Relaxed structures from a DFT study of interstitial O in a stack of amorphous Ta2O5 between TiN(001) electrodes with 5.2 more O per nm²

They can include metastable forms and reference structures, such as a clean host or a free molecule. Learned potentials proposed many of the starting structures, and made any amorphous part.

A periodic cell (N65O113Ta40Ti65), relaxed in r2SCAN:
283
Lattice="10.79 0 0 0 10.79 0 -1.1909 1.031 29.9205" pbc="T T T"
Ti 9.64 1.307 0.048
Ti 10.436 7.868 0.013
Ti 7.109 2.862 0.085
Ti 0.598 3.742 0.095
Ti 6.336 7.105 0.105
Ti 1.318 10.392 0.102
N 2.605 4.169 0.207
N 0.086 5.839 0.245
N 8.396 7.468 0.242
N 7.548 0.826 0.307
N 0.956 1.679 0.285
N 5.056 2.48 0.264
N 9.212 3.299 0.299
N 6.76 4.962 0.281
N 4.218 6.681 0.259
N 1.783 8.341 0.289
N 5.928 9.173 0.285
N 10.056 9.973 0.301
N 3.406 0.038 0.394
Ti 5.496 0.424 0.397
N 5.493 0.431 2.339
N 9.648 1.258 2.327
N 3.003 2.095 2.347
N 7.144 2.911 2.32
Ti 9.225 3.347 2.341
N 0.52 3.755 2.283
Ti 2.6 4.16 2.319
N 4.663 4.583 2.31
Ti 6.74 5 2.312
N 8.812 5.401 2.316
Ti 0.096 5.829 2.309
N 2.167 6.238 2.31
Ti 4.226 6.641 2.31
N 6.321 7.056 2.292
Ti 8.402 7.464 2.324
N 10.472 7.889 2.304
Ti 1.78 8.3 2.333
N 3.833 8.725 2.345
N 7.983 9.549 2.326
N 1.332 10.379 2.314
Ti 7.613 0.837 2.393
Ti 0.941 1.681 2.353
Ti 5.039 2.553 2.38
Ti 5.903 9.095 2.383
Ti 10.061 9.955 2.353
Ti 3.37 10.804 2.401
Ti 5.504 0.418 4.441
N 0.93 1.665 4.448
Ti 0.513 3.752 4.423
N 2.591 4.157 4.435
Ti 8.81 5.392 4.441
N 0.089 5.809 4.442
Ti 6.328 7.055 4.43
N 7.57 0.838 4.493
Ti 9.627 1.255 4.458
Ti 3.015 2.093 4.463
N 5.075 2.504 4.489
Ti 7.147 2.928 4.478
N 9.227 3.328 4.462
Ti 4.661 4.578 4.471
N 6.735 4.987 4.473
Ti 2.164 6.229 4.474
N 4.247 6.646 4.451
N 8.391 7.472 4.459
Ti 10.46 7.871 4.474
N 1.75 8.3 4.453
Ti 3.827 8.71 4.494
N 5.909 9.13 4.474
Ti 7.986 9.552 4.469
N 10.051 9.965 4.465
Ti 1.338 10.369 4.456
N 3.415 10.797 4.506
Ti 0.932 1.631 6.545
Ti 2.577 4.124 6.547
N 8.798 5.396 6.526
N 5.499 0.426 6.609
Ti 7.571 0.844 6.604
N 9.633 1.244 6.597
N 3.01 2.075 6.62
Ti 5.066 2.505 6.604
Ti 9.246 3.34 6.606
N 0.52 3.727 6.599
N 4.669 4.566 6.612
Ti 0.037 5.785 6.583
N 2.162 6.223 6.601
Ti 4.287 6.611 6.558
N 6.317 7.052 6.588
Ti 8.353 7.438 6.643
N 10.448 7.877 6.612
Ti 1.75 8.314 6.555
N 3.826 8.715 6.61
Ti 5.92 9.129 6.589
N 7.981 9.558 6.606
Ti 10.037 9.973 6.559
N 1.342 10.357 6.596
Ti 3.42 10.838 6.612
N 7.154 2.924 6.682
Ti 6.771 5.012 6.687
N 0.911 1.555 8.507
N 2.593 4.159 8.525
N 9.312 3.281 8.583
N 0.08 5.784 8.598
N 8.345 7.537 8.639
N 1.716 8.264 8.609
N 5.904 9.11 8.586
N 7.577 0.867 8.708
N 5.113 2.48 8.722
N 6.642 5 8.684
N 4.248 6.634 8.658
Ti 10.422 7.853 8.73
N 10.052 9.951 8.69
N 3.434 10.856 8.697
Ti 7.148 2.953 8.834
Ti 2.125 6.231 8.777
Ti 3.827 8.622 8.755
Ti 0.646 3.64 8.9
Ti 4.611 4.577 8.928
Ti 1.314 10.352 8.936
Ti 5.515 0.396 8.978
Ti 9.69 1.246 8.993
Ti 8.009 9.569 8.964
Ti 2.946 2.098 9.146
Ti 6.343 7.095 9.087
Ti 9.197 4.975 9.796
O 1.662 2.749 10.374
O 7.838 3.486 10.611
O -0.142 4.223 10.582
O 10.296 7.659 10.611
O 3.642 8.755 10.557
O 10.066 1.537 10.742
O 4.243 4.3 10.69
O 2.098 6.07 10.672
O 1.644 10.478 10.692
O 5.409 10.754 10.705
O 6.237 7.471 10.822
O 7.848 9.528 10.751
O 3.601 1.637 11.225
Ta 3.5 10.418 11.411
O 8.781 5.619 11.553
Ta 0.411 2.598 11.935
Ta 6.681 8.928 12.183
O 5.992 3.044 12.295
Ta 4.18 3.2 12.299
Ta 9.8 7.24 12.293
Ta 7.863 3.775 12.517
Ta 2.195 5.73 12.451
O 2.022 3.767 12.627
O 4.761 9.573 12.731
O 9.776 3.436 12.831
O 8.129 7.934 12.946
O 0.421 6.119 13.012
O 2.968 7.316 13.017
O -0.083 8.818 12.958
O 0.871 1.175 13.065
O 2.555 10.073 13.177
O 7.073 10.505 13.207
O 4.158 5.022 13.3
O 7.043 5.222 13.401
O 5.636 7.65 13.648
O 7.787 2.394 13.903
Ta 0.638 10.22 13.942
O 4.005 2.149 13.985
O 9.562 10.888 14.08
Ta 3.758 8.646 14.173
Ta 5.629 5.895 14.491
Ta 7.885 0.664 14.645
O 1.712 8.572 14.928
O 5.65 4.088 15.44
O 4.178 6.984 15.475
O 4.268 9.864 15.556
O 6.069 1.161 15.729
Ta 4.624 2.547 15.682
O 7.295 9.799 15.744
O 7.042 6.442 15.831
O 9.739 8.02 15.788
O 0.556 10.572 15.832
O 3.079 3.579 16.145
O 0.982 5.879 16.23
O 8.908 1.178 16.474
Ta 0.825 7.708 16.469
Ta 7.972 8.196 16.506
O 0.585 2.794 16.589
Ta 0.105 1.123 17.111
Ta 5.415 10.399 17.05
O 5.789 8.49 17.222
O 4.21 1.431 17.344
Ta 1.782 4.357 17.293
O 2.524 8.097 17.341
O 7.661 3.413 17.471
Ta 4.137 7.089 17.541
O 5.325 5.547 17.558
Ta 7.13 5.222 17.71
O 8.415 6.644 17.871
O 2.908 5.653 18.006
O 8.55 9.092 18.02
O 6.764 11.247 18.221
O 1.579 11.344 18.178
Ta 8.1 1.742 18.295
O 0.123 7.85 18.271
O 4.137 10.162 18.614
O 2.511 3.036 18.742
O 9.893 1.286 18.757
O 0.459 4.459 18.752
Ta 3.139 1.155 19.126
O 4.586 7.618 19.262
Ta 9.353 7.833 19.386
O 7.047 5.187 19.533
O 8.005 2.475 20.064
O 7.398 8.009 20.166
Ta 1.197 3.674 20.294
Ta 3.652 8.899 20.321
O 4.664 1.373 20.35
O 9.222 6.346 20.481
O 2.536 10.475 20.632
O 1.88 1.887 20.741
O 9.638 9.133 20.801
O 2.398 4.865 20.952
O 2.745 7.535 21.141
O 7.064 10.692 21.134
O -0.45 3.486 21.236
Ta 7.226 6.333 21.185
O 5.347 6.014 21.39
O 4.832 9.318 21.64
Ta 8.512 3.125 21.801
Ta 8.059 9.278 21.835
Ta 5.627 0.942 21.974
O 7.938 4.82 22.23
Ta 3.581 5.954 22.17
O 6.687 2.368 22.333
Ta 2.051 0.777 22.428
O 7.44 7.642 22.637
O 3.966 1.49 22.918
O 0.398 11.081 23.055
O 3.979 4.374 23.153
O 1.818 5.977 23.224
O 9.149 2.182 23.313
O 1.786 2.469 23.327
O 8.767 10.136 23.332
O 4.21 7.327 23.389
O 2.837 10.013 23.435
O 5.813 10.471 23.545
Ta 4.444 9.176 23.77
Ta 3.33 2.983 24.351
Ta 9.676 11.5 24.394
Ta 1.376 5.913 24.964
O 0.427 7.622 25.002
O 5.148 3.073 25.287
O 2.432 4.273 25.357
O -0.263 5.036 25.432
O 0.28 1.362 25.573
O 4.611 8.77 25.615
O 2.999 1.475 25.67
O 8.335 1.214 25.76
O 7.851 4.245 25.854
O 9.561 9.983 25.862
O 5.486 5.939 25.966
O 2.638 6.896 26.023
O 1.323 9.819 26.307
Ta 6.075 4.195 26.376
O 9.208 7.183 26.438
Ta -0.083 8.558 26.529
Ta 9.159 5.391 26.716
Ta 4.328 7.211 26.721
Ta 1.671 11.659 26.812
Ta 8.779 11.164 27.409
O 7.604 5.943 28.047
O 0.782 7.597 28.044
O 1.878 2.476 28.058
O 5.832 3.699 28.135
O 3.686 5.834 28.111
O 7.063 10.666 28.103
O -0.087 11.421 28.135
O 8.53 2.151 28.202
O -0.654 4.786 28.177
O 5.024 8.128 28.204
O 9.346 9.218 28.151
O 2.719 10.508 28.184
Ti 1.84 3.015 29.739
Ti 3.462 5.615 29.83
Ti 7.595 6.332 29.758
Ti 0.989 7.352 29.802
Ti 2.67 9.881 29.813
Ti 6.769 10.609 29.899

A periodic cell (N65O113Ta40Ti65), relaxed in r2SCAN:
283
Lattice="10.79 0 0 0 10.79 0 -1.1909 1.031 29.9205" pbc="T T T"
Ti 9.623 1.341 0.02
Ti 10.417 7.901 -0.001
Ti 7.096 2.894 0.054
Ti 0.584 3.775 0.073
Ti 6.326 7.139 0.078
Ti 1.307 10.427 0.088
N 5.039 2.515 0.244
N 2.587 4.202 0.183
N 0.063 5.87 0.221
N 4.198 6.716 0.229
N 8.378 7.499 0.214
N 7.53 0.864 0.28
N 0.941 1.718 0.261
N 9.192 3.334 0.28
N 6.75 4.995 0.259
N 1.767 8.374 0.257
N 5.913 9.207 0.256
N 10.036 10.009 0.268
N 3.388 0.078 0.365
Ti 5.477 0.46 0.368
N 5.475 0.469 2.308
N 9.629 1.299 2.3
Ti 0.915 1.721 2.329
N 2.985 2.135 2.338
Ti 5.016 2.588 2.349
N 7.126 2.95 2.298
Ti 9.214 3.386 2.319
N 0.5 3.794 2.264
Ti 2.575 4.198 2.302
N 4.647 4.621 2.273
Ti 6.725 5.034 2.278
N 8.795 5.44 2.297
Ti 0.078 5.866 2.273
N 2.148 6.274 2.276
Ti 4.213 6.679 2.275
N 6.305 7.092 2.263
Ti 8.386 7.502 2.293
N 10.452 7.925 2.269
Ti 1.764 8.335 2.304
N 3.818 8.763 2.303
N 7.965 9.587 2.292
Ti 10.042 9.999 2.318
N 1.313 10.419 2.279
Ti 7.597 0.883 2.364
Ti 5.884 9.133 2.35
Ti 3.349 10.848 2.371
Ti 5.489 0.457 4.403
Ti 9.599 1.304 4.431
N 0.906 1.71 4.41
N 5.057 2.547 4.447
Ti 0.488 3.808 4.411
N 2.574 4.204 4.407
Ti 4.643 4.627 4.424
N 6.72 5.03 4.446
Ti 8.79 5.438 4.415
N 0.075 5.856 4.423
Ti 2.153 6.274 4.431
N 4.234 6.688 4.419
Ti 6.323 7.093 4.396
N 8.375 7.514 4.432
Ti 10.437 7.907 4.427
N 1.734 8.343 4.413
Ti 3.819 8.749 4.448
N 5.895 9.17 4.439
Ti 7.966 9.589 4.427
N 10.03 10.005 4.427
Ti 1.314 10.405 4.41
N 7.548 0.883 4.461
Ti 2.988 2.137 4.472
Ti 7.128 2.978 4.47
N 9.205 3.376 4.451
N 3.397 10.835 4.456
Ti 0.871 1.664 6.486
Ti 5.072 2.562 6.55
Ti 2.581 4.224 6.502
N 8.783 5.45 6.5
N 2.17 6.279 6.547
Ti 4.289 6.661 6.543
Ti 1.743 8.357 6.508
Ti 5.908 9.173 6.547
Ti 10.019 10.003 6.52
N 1.318 10.4 6.539
Ti 3.403 10.834 6.53
N 5.474 0.467 6.563
Ti 7.542 0.882 6.57
N 9.599 1.297 6.572
N 2.984 2.117 6.612
Ti 9.198 3.421 6.624
N 0.498 3.783 6.595
N 4.651 4.611 6.552
Ti 0.032 5.846 6.603
N 6.31 7.097 6.569
Ti 8.339 7.48 6.64
N 10.434 7.925 6.567
N 3.821 8.752 6.559
N 7.957 9.606 6.553
N 7.133 2.973 6.655
Ti 6.731 5.057 6.7
N 0.85 1.587 8.426
N 2.595 4.239 8.519
N 0.223 5.912 8.527
N 1.725 8.329 8.55
N 9.255 3.343 8.639
N 4.267 6.679 8.619
N 8.333 7.667 8.583
N 5.89 9.158 8.562
N 10.028 10 8.616
N 3.396 10.852 8.619
N 7.535 0.9 8.655
Ti 2.936 2.104 8.691
N 5.04 2.519 8.694
N 6.544 5.013 8.665
Ti 2.144 6.298 8.749
Ti 10.411 7.889 8.716
Ti 3.836 8.697 8.723
Ti 9.686 1.266 8.84
Ti 7.087 2.985 8.787
Ti 0.67 3.706 8.8
Ti 7.961 9.624 8.934
Ti 1.315 10.38 8.92
Ti 5.455 0.443 8.95
Ti 4.574 4.563 9.053
Ti 6.335 7.109 9.061
O 1.788 2.526 10.31
Ti 9.156 4.376 10.411
O 3.667 8.732 10.513
O 10.082 1.492 10.636
O 0.199 4.247 10.583
O -0.332 7.971 10.566
O 7.545 3.354 10.728
O 2.216 6.155 10.656
O 7.792 9.581 10.741
O 1.647 10.43 10.681
O 5.294 10.863 10.67
O 4.302 4.22 10.826
O 6.238 7.496 10.81
O 8.847 5.963 11.152
Ta 3.472 10.365 11.454
O 3.514 1.515 11.652
Ta 0.499 2.498 11.71
Ta 9.855 7.346 12.16
Ta 6.709 8.89 12.178
O 9.531 3.474 12.281
Ta 4.022 3.118 12.434
Ta 2.186 5.747 12.415
O 5.862 2.729 12.553
O 2.037 3.778 12.63
Ta 7.591 3.465 12.739
O 4.785 9.491 12.715
O 0.384 6.123 12.872
O 8.185 7.951 12.92
O 0.812 1.183 13.041
O -0.019 8.825 13.008
O 2.955 7.285 13.08
O 2.587 10.052 13.224
O 7.071 10.517 13.219
O 4.181 5.019 13.405
O 7.07 5.14 13.351
O 5.691 7.597 13.668
Ta 0.686 10.244 13.972
O 9.569 10.79 14.145
O 3.878 2.201 14.213
O 7.952 2.356 14.19
Ta 3.804 8.615 14.215
Ta 5.615 5.848 14.496
Ta 7.899 11.287 14.73
O 1.759 8.574 14.987
O 5.763 4.061 15.48
O 4.23 6.957 15.512
O 4.316 9.827 15.578
O 6.084 1.102 15.789
Ta 4.683 2.55 15.814
O 9.804 7.989 15.822
O 7.33 9.691 15.761
O 0.634 10.641 15.838
O 7.085 6.394 15.866
O 1.056 5.869 16.249
O 3.217 3.664 16.326
Ta 0.892 7.692 16.514
Ta 8.05 8.101 16.531
O 8.959 1.08 16.556
O 0.656 2.815 16.607
Ta 0.149 1.156 17.145
Ta 5.41 10.366 17.136
O 5.784 8.469 17.279
O 4.231 1.414 17.43
Ta 1.825 4.383 17.376
O 2.582 8.096 17.385
O 7.668 3.348 17.509
O 5.335 5.511 17.589
Ta 4.185 7.073 17.603
Ta 7.146 5.171 17.704
O 8.467 6.571 17.892
O 8.583 9.025 18.044
O 2.913 5.683 18.134
O 1.59 11.31 18.215
Ta 8.13 1.697 18.343
O 0.166 7.811 18.311
O 6.803 11.172 18.258
O 4.129 10.136 18.662
O 9.954 1.38 18.806
O 2.501 3.016 18.809
O 0.462 4.461 18.798
Ta 3.124 1.144 19.19
O 4.623 7.603 19.323
Ta 9.386 7.784 19.42
O 7.062 5.16 19.533
O 7.981 2.421 20.107
O 7.419 7.974 20.168
Ta 1.167 3.651 20.342
O 4.657 1.348 20.39
Ta 3.64 8.877 20.351
O 9.232 6.308 20.523
O 2.525 10.456 20.671
O 1.849 1.858 20.775
O 9.652 9.103 20.817
O 2.377 4.831 20.996
Ta 7.216 6.306 21.188
O 2.729 7.506 21.151
O 7.046 10.655 21.16
O -0.486 3.478 21.269
O 5.338 5.987 21.395
O 4.811 9.307 21.672
Ta 8.481 3.11 21.833
Ta 8.061 9.248 21.842
Ta 5.616 0.91 22.017
Ta 3.576 5.933 22.184
O 7.902 4.803 22.258
O 6.669 2.34 22.377
Ta 2.035 11.542 22.458
O 7.424 7.622 22.64
O 3.947 1.468 22.94
O 0.376 11.061 23.071
O 3.975 4.359 23.166
O 1.809 5.973 23.23
O 9.132 2.179 23.334
O 1.766 2.459 23.336
O 8.753 10.12 23.334
O 4.204 7.305 23.404
O 2.813 9.988 23.464
O 5.793 10.454 23.585
Ta 4.423 9.156 23.795
Ta 3.307 2.974 24.362
Ta 9.659 11.487 24.402
Ta 1.359 5.913 24.966
O 0.412 7.625 24.991
O 5.136 3.05 25.277
O 2.416 4.272 25.363
O -0.284 5.041 25.419
O 0.261 1.369 25.565
O 4.588 8.764 25.634
O 2.985 1.47 25.672
O 8.31 1.221 25.755
O 7.838 4.251 25.829
O 5.461 5.924 25.941
O 9.536 9.991 25.857
O 2.617 6.903 26.021
Ta 6.062 4.187 26.348
O 1.296 9.827 26.297
O 9.18 7.197 26.409
Ta -0.104 8.562 26.515
Ta 9.135 5.406 26.695
Ta 4.31 7.188 26.724
Ta 1.647 11.664 26.809
Ta 8.76 11.181 27.404
O 1.859 2.508 28.029
O 7.581 5.962 28.022
O 0.758 7.604 28.023
O 5.814 3.715 28.112
O 3.67 5.839 28.104
O 9.328 9.237 28.135
O 7.038 10.693 28.084
O -0.102 11.448 28.119
O 8.514 2.182 28.179
O -0.674 4.811 28.158
O 5.023 8.13 28.184
O 2.701 10.527 28.169
Ti 1.819 3.05 29.703
Ti 7.578 6.364 29.73
Ti 3.437 5.642 29.834
Ti 0.972 7.385 29.785
Ti 2.65 9.908 29.803
Ti 6.749 10.646 29.882

A periodic cell (N65O113Ta40Ti65), relaxed in r2SCAN:
283
Lattice="10.79 0 0 0 10.79 0 -1.1909 1.031 29.9205" pbc="T T T"
Ti 9.62 1.316 0.023
Ti 7.1 2.876 0.069
Ti 0.578 3.757 0.069
Ti 6.325 7.104 0.077
Ti 1.304 10.397 0.073
N 5.04 2.489 0.241
N 2.589 4.178 0.182
N 0.07 5.845 0.227
N 4.206 6.692 0.234
N 8.381 7.477 0.231
N 7.531 0.834 0.279
N 0.943 1.691 0.261
N 9.197 3.312 0.278
N 6.747 4.977 0.266
N 1.767 8.351 0.267
N 5.912 9.182 0.266
N 10.041 9.979 0.279
N 3.39 0.051 0.367
Ti 5.48 0.438 0.369
N 5.477 0.44 2.311
N 9.633 1.267 2.293
Ti 0.92 1.694 2.316
N 2.988 2.107 2.332
Ti 5.023 2.564 2.345
N 7.129 2.92 2.29
Ti 9.205 3.359 2.321
N 0.505 3.765 2.257
Ti 2.59 4.176 2.287
N 4.646 4.593 2.279
Ti 6.726 5.01 2.306
N 8.798 5.412 2.326
Ti 0.08 5.836 2.288
N 2.154 6.248 2.278
Ti 4.212 6.651 2.284
N 6.307 7.067 2.274
Ti 8.39 7.476 2.317
N 10.457 7.898 2.287
Ti 1.765 8.306 2.303
N 3.819 8.737 2.316
N 7.967 9.559 2.299
Ti 10.045 9.97 2.326
N 1.318 10.392 2.29
Ti 7.6 0.84 2.364
Ti 5.89 9.102 2.356
Ti 3.354 10.815 2.373
Ti 5.476 0.437 4.413
Ti 9.616 1.267 4.42
N 0.915 1.677 4.415
Ti 2.995 2.097 4.444
Ti 7.125 2.924 4.434
N 9.213 3.333 4.428
Ti 0.509 3.762 4.39
N 2.576 4.17 4.411
Ti 4.647 4.577 4.433
N 6.717 4.994 4.446
N 0.086 5.825 4.405
Ti 2.155 6.247 4.439
N 4.233 6.656 4.428
Ti 6.301 7.067 4.413
N 8.378 7.487 4.431
Ti 10.456 7.893 4.447
N 1.741 8.316 4.428
N 5.892 9.144 4.449
Ti 7.966 9.559 4.439
N 10.037 9.976 4.442
Ti 1.332 10.385 4.426
N 7.554 0.847 4.467
N 5.059 2.514 4.466
Ti 8.802 5.403 4.485
Ti 3.814 8.735 4.456
N 3.399 10.81 4.475
Ti 0.897 1.673 6.532
Ti 9.227 3.275 6.543
N 0.502 3.745 6.511
Ti 2.582 4.154 6.547
Ti 0.12 5.794 6.515
Ti 4.262 6.628 6.549
N 6.305 7.062 6.546
Ti 8.335 7.526 6.545
Ti 1.737 8.332 6.532
Ti 10.035 9.998 6.537
N 5.479 0.437 6.579
Ti 7.55 0.836 6.593
N 9.615 1.248 6.561
N 2.989 2.092 6.614
Ti 5.082 2.521 6.61
N 7.14 2.923 6.603
N 4.654 4.573 6.591
Ti 6.679 5 6.575
N 8.792 5.411 6.603
N 2.164 6.243 6.569
N 10.447 7.898 6.585
N 3.815 8.729 6.581
Ti 5.898 9.131 6.575
N 7.965 9.568 6.594
N 1.327 10.372 6.559
Ti 3.402 10.831 6.582
N 0.862 1.565 8.453
N 2.575 4.21 8.529
N 9.256 3.342 8.557
Ti 8.822 5.42 8.562
N 0.087 5.809 8.552
N 4.248 6.635 8.64
N 8.356 7.465 8.621
N 1.712 8.289 8.593
N 5.897 9.114 8.574
N 3.4 10.862 8.633
N 7.567 0.86 8.679
N 5.067 2.499 8.687
N 6.736 5 8.7
N 10.043 9.964 8.676
Ti 2.131 6.235 8.787
Ti -0.341 7.883 8.775
Ti 3.826 8.649 8.778
Ti 2.86 2.125 8.883
Ti 5.478 0.431 8.97
Ti 9.699 1.254 8.969
Ti 7.231 2.964 8.995
Ti 4.616 4.548 9.02
Ti 7.978 9.565 8.967
Ti 1.317 10.342 8.952
Ti 0.521 3.748 9.098
Ti 6.309 7.098 9.133
O 1.846 2.565 10.336
O 3.689 8.763 10.536
O 10.26 7.626 10.611
O 10.142 1.541 10.669
O 7.675 3.166 10.732
O 0.091 4.216 10.697
O 4.312 4.289 10.749
O 2.168 6.133 10.657
O 7.797 9.523 10.734
O 1.666 10.418 10.695
O 5.348 10.823 10.665
O 6.251 7.439 10.844
Ta 3.483 10.418 11.509
O 3.643 1.54 11.61
Ta 0.519 2.576 11.919
O 8.843 5.495 11.883
Ta 9.799 7.089 12.292
Ta 6.727 8.924 12.269
Ta 4.205 3.172 12.443
Ta 2.269 5.742 12.446
O 5.997 3.086 12.478
Ta 7.954 3.775 12.53
O 2.081 3.756 12.613
O 4.783 9.536 12.744
O 9.835 3.271 12.825
O 0.884 1.088 13.027
O 0.531 6.122 13.04
O 3.037 7.324 13.015
O 8.175 7.936 12.958
O -0.082 8.762 13.001
O 2.57 10.034 13.234
O 7.089 10.51 13.231
O 4.153 5.044 13.393
O 7.001 5.177 13.475
O 5.688 7.67 13.731
O 7.846 2.434 13.994
Ta 0.618 10.163 13.953
O 9.562 10.887 14.115
O 3.995 2.219 14.162
Ta 3.782 8.633 14.235
Ta 5.661 5.885 14.525
Ta 7.912 0.699 14.695
O 1.749 8.54 14.967
O 4.173 7.018 15.535
O 5.724 4.142 15.589
O 4.295 9.891 15.587
O 6.095 1.183 15.786
Ta 4.681 2.605 15.818
O 9.745 8.026 15.841
O 7.312 9.815 15.777
O 7.055 6.461 15.903
O 0.537 10.518 15.87
O 3.136 3.662 16.242
O 0.976 5.898 16.269
O 8.925 1.187 16.501
Ta 0.826 7.731 16.506
O 0.637 2.783 16.588
Ta 7.973 8.215 16.557
Ta 0.133 1.115 17.117
Ta 5.436 10.407 17.09
Ta 1.77 4.381 17.324
O 5.812 8.515 17.267
O 4.237 1.473 17.423
O 2.516 8.136 17.403
O 7.68 3.421 17.52
Ta 4.113 7.094 17.581
Ta 7.121 5.233 17.72
O 5.314 5.57 17.651
O 8.413 6.656 17.924
O 2.876 5.688 18.075
O 8.565 9.111 18.067
O 1.602 11.342 18.19
Ta 8.127 1.751 18.327
O 0.133 7.848 18.323
O 6.789 11.258 18.26
O 4.144 10.184 18.649
O 9.931 1.311 18.768
O 2.494 3.048 18.778
O 0.43 4.455 18.774
Ta 3.136 1.177 19.162
O 4.602 7.649 19.289
Ta 9.361 7.834 19.416
O 7.064 5.19 19.558
O 8.019 2.47 20.102
O 7.389 8.018 20.19
Ta 1.177 3.684 20.316
Ta 3.646 8.913 20.331
O 4.657 1.403 20.386
O 9.218 6.36 20.534
O 2.534 10.493 20.664
O 1.853 1.895 20.765
O 9.622 9.144 20.833
O 2.385 4.875 20.962
O 2.735 7.541 21.145
O 7.04 10.706 21.148
Ta 7.222 6.334 21.194
O -0.462 3.514 21.276
O 5.331 6.016 21.393
O 4.823 9.317 21.661
Ta 8.502 3.149 21.827
Ta 8.027 9.277 21.838
Ta 5.624 0.963 21.997
Ta 3.574 5.969 22.159
O 7.918 4.836 22.27
Ta 2.04 0.783 22.441
O 6.678 2.389 22.367
O 7.411 7.652 22.656
O 3.943 1.499 22.933
O 0.383 11.077 23.07
O 3.964 4.381 23.154
O 1.8 5.978 23.22
O 9.142 2.196 23.332
O 1.762 2.48 23.339
O 8.737 10.146 23.34
O 4.188 7.329 23.402
O 2.823 10.016 23.45
O 5.794 10.49 23.563
Ta 4.433 9.183 23.767
Ta 3.315 2.998 24.339
Ta 9.662 11.496 24.375
Ta 1.37 5.913 24.956
O 0.413 7.624 24.988
O 5.134 3.066 25.282
O 2.424 4.285 25.366
O -0.277 5.036 25.409
O 0.258 1.37 25.577
O 4.617 8.781 25.617
O 2.988 1.477 25.662
O 8.31 1.209 25.753
O 7.835 4.246 25.833
O 5.467 5.938 25.939
O 9.55 9.986 25.855
O 2.625 6.917 26.013
O 1.311 9.821 26.292
Ta 6.06 4.198 26.358
O 9.191 7.186 26.418
Ta -0.094 8.561 26.508
Ta 9.148 5.393 26.682
Ta 4.32 7.217 26.694
Ta 1.656 11.664 26.787
Ta 8.759 11.168 27.388
O 1.857 2.49 28.034
O 7.579 5.955 28.02
O 0.765 7.597 28.027
O 5.821 3.712 28.121
O 3.678 5.838 28.092
O 9.324 9.215 28.137
O 7.042 10.67 28.085
O -0.104 11.42 28.123
O 8.518 2.159 28.182
O -0.676 4.794 28.155
O 5.024 8.125 28.187
O 2.709 10.509 28.168
Ti 1.821 3.027 29.707
Ti 7.577 6.343 29.722
Ti 3.452 5.626 29.808
Ti 0.976 7.359 29.781
Ti 2.659 9.888 29.792
Ti 9.225 8.907 29.913
Ti 6.752 10.617 29.877
